Relaxed structures from a DFT study of HfCl4 adsorbed on bare GaAs(110)

They can include metastable forms and reference structures, such as a clean host or a free molecule. Learned potentials proposed many of the starting structures, and made any amorphous part.

A slab (As30Cl4Ga30Hf), relaxed in r2SCAN+rVV10 with the first 24 atoms held:
65
Lattice="11.9803 0 0 0 11.2952 0 0 0 29" pbc="T T F"
As 1.997 1.584 5
As 5.99 1.583 5.001
As 9.984 1.584 5
As 1.997 7.231 5
As 5.99 7.231 5
As 9.984 7.231 5
Ga 0 0.397 5.671
Ga 3.993 0.396 5.671
Ga 7.987 0.396 5.671
Ga 0 6.044 5.671
Ga 3.993 6.044 5.671
Ga 7.987 6.044 5.671
Ga 1.996 2.787 7.159
Ga 5.99 2.787 7.159
Ga 9.984 2.787 7.159
As 0 4.211 7.239
As 3.993 4.21 7.239
As 7.987 4.21 7.239
Ga 1.997 8.434 7.158
Ga 5.99 8.434 7.159
Ga 9.984 8.434 7.158
As 0 9.858 7.238
As 3.994 9.858 7.238
As 7.987 9.858 7.238
As 1.997 1.427 9.238
As 5.991 1.423 9.224
As 9.983 1.422 9.223
Ga 0.015 5.644 9.233
Ga 3.978 5.643 9.233
Ga 7.987 5.672 9.216
As 1.997 7.097 9.239
As 5.971 7.074 9.225
As 10.003 7.074 9.224
Ga 0.002 11.287 9.242
Ga 3.993 11.288 9.242
Ga 7.987 11.28 9.236
Ga 6.016 2.846 11.232
Ga 9.96 2.846 11.231
As 0.006 4.219 11.235
As 3.989 4.219 11.235
As 7.988 4.265 11.196
As 7.988 9.749 11.154
As 4.009 9.862 11.25
As 11.966 9.862 11.249
Ga 1.997 2.787 11.302
Ga 1.998 8.446 11.325
Ga 5.974 8.37 11.33
Ga 10.001 8.37 11.33
Ga 7.988 0.133 12.829
Ga 4 6.047 12.822
Ga 11.976 6.047 12.822
Ga 0.032 0.371 12.857
Ga 3.963 0.371 12.858
Ga 7.988 5.908 12.98
As 6.055 1.545 13.298
As 9.921 1.545 13.296
As 1.998 1.622 13.507
As 1.998 7.235 13.474
As 5.993 7.217 13.495
As 9.983 7.217 13.495
Cl 7.994 4.271 14.999
Cl 7.989 10.682 15.178
Hf 7.989 1.885 15.518
Cl 6.215 1.901 17.003
Cl 9.768 1.896 16.998

A slab (As30Cl4Ga30Hf), relaxed in r2SCAN+rVV10 with the first 24 atoms held:
65
Lattice="11.9803 0 0 0 11.2952 0 0 0 29" pbc="T T F"
As 1.997 1.584 5
As 5.99 1.583 5.001
As 9.984 1.584 5
As 1.997 7.231 5
As 5.99 7.231 5
As 9.984 7.231 5
Ga 0 0.397 5.671
Ga 3.993 0.396 5.671
Ga 7.987 0.396 5.671
Ga 0 6.044 5.671
Ga 3.993 6.044 5.671
Ga 7.987 6.044 5.671
Ga 1.996 2.787 7.159
Ga 5.99 2.787 7.159
Ga 9.984 2.787 7.159
As 0 4.211 7.239
As 3.993 4.21 7.239
As 7.987 4.21 7.239
Ga 1.997 8.434 7.158
Ga 5.99 8.434 7.159
Ga 9.984 8.434 7.158
As 0 9.858 7.238
As 3.994 9.858 7.238
As 7.987 9.858 7.238
Ga 11.974 0.012 9.217
As 1.997 1.435 9.229
As 5.991 1.424 9.23
As 9.976 1.432 9.229
Ga 4.011 5.646 9.232
Ga 7.99 5.634 9.24
Ga 11.968 5.649 9.228
As 2.001 7.065 9.225
As 5.999 7.082 9.23
As 9.978 7.083 9.235
Ga 3.992 11.29 9.245
Ga 7.986 11.285 9.239
As 4.006 4.184 11.205
As 7.995 4.179 11.222
As 11.973 4.179 11.197
Ga 1.973 8.523 11.209
As 7.984 9.866 11.248
As 11.962 9.905 11.2
Ga 6.001 2.75 11.318
Ga 9.986 2.732 11.336
Ga 2.003 2.763 11.318
Ga 5.987 8.439 11.295
Ga 9.99 8.453 11.297
As 3.999 9.884 11.261
Ga 8.009 0.4 12.84
Ga 4.101 5.969 12.803
Ga 7.972 6.018 12.766
Ga 11.814 5.972 12.769
Ga 3.983 0.362 12.938
Ga 0.061 0.262 12.985
As 1.962 7.075 13.246
As 2.003 1.638 13.463
As 6.008 1.588 13.486
As 10.02 1.555 13.492
As 6.016 7.247 13.466
As 9.93 7.247 13.479
Cl 0.288 9.86 14.799
Cl 3.816 10.176 15.331
Hf 2.214 8.461 15.59
Cl 3.703 6.736 16.175
Cl 1.022 8.261 17.57

A slab (As30Cl4Ga30Hf), relaxed in r2SCAN+rVV10 with the first 24 atoms held:
65
Lattice="11.9803 0 0 0 11.2952 0 0 0 29" pbc="T T F"
As 1.997 1.584 5
As 5.99 1.583 5.001
As 9.984 1.584 5
As 1.997 7.231 5
As 5.99 7.231 5
As 9.984 7.231 5
Ga 0 0.397 5.671
Ga 3.993 0.396 5.671
Ga 7.987 0.396 5.671
Ga 0 6.044 5.671
Ga 3.993 6.044 5.671
Ga 7.987 6.044 5.671
Ga 1.996 2.787 7.159
Ga 5.99 2.787 7.159
Ga 9.984 2.787 7.159
As 0 4.211 7.239
As 3.993 4.21 7.239
As 7.987 4.21 7.239
Ga 1.997 8.434 7.158
Ga 5.99 8.434 7.159
Ga 9.984 8.434 7.158
As 0 9.858 7.238
As 3.994 9.858 7.238
As 7.987 9.858 7.238
Ga 0.002 0.006 9.223
Ga 7.986 0.007 9.223
As 1.996 1.433 9.23
As 5.991 1.433 9.23
As 9.984 1.44 9.238
Ga 0.007 5.642 9.237
Ga 3.994 5.64 9.231
Ga 7.981 5.641 9.236
As 2 7.078 9.233
As 5.988 7.077 9.234
As 9.984 7.069 9.224
Ga 3.994 11.29 9.24
As 3.994 4.169 11.197
As 7.996 4.204 11.233
As 11.972 4.205 11.233
Ga 9.984 8.502 11.226
As 0.014 9.882 11.207
As 3.994 9.861 11.244
As 7.974 9.882 11.206
Ga 1.988 2.763 11.319
Ga 6 2.762 11.319
Ga 9.984 2.757 11.342
Ga 1.994 8.438 11.301
Ga 5.994 8.438 11.301
Ga 3.994 0.405 12.82
Ga 0.076 6.026 12.806
Ga 3.994 5.985 12.752
Ga 7.913 6.026 12.806
Ga 7.995 0.314 12.911
Ga 11.975 0.315 12.911
As 9.985 7.203 13.342
As 1.992 1.582 13.475
As 5.996 1.581 13.475
As 9.985 1.577 13.486
As 2.047 7.218 13.466
As 5.942 7.217 13.466
Cl 0.076 9.776 14.909
Cl 7.919 9.775 14.91
Hf 9.988 8.926 15.723
Cl 9.994 6.905 16.846
Cl 9.987 10.316 17.585
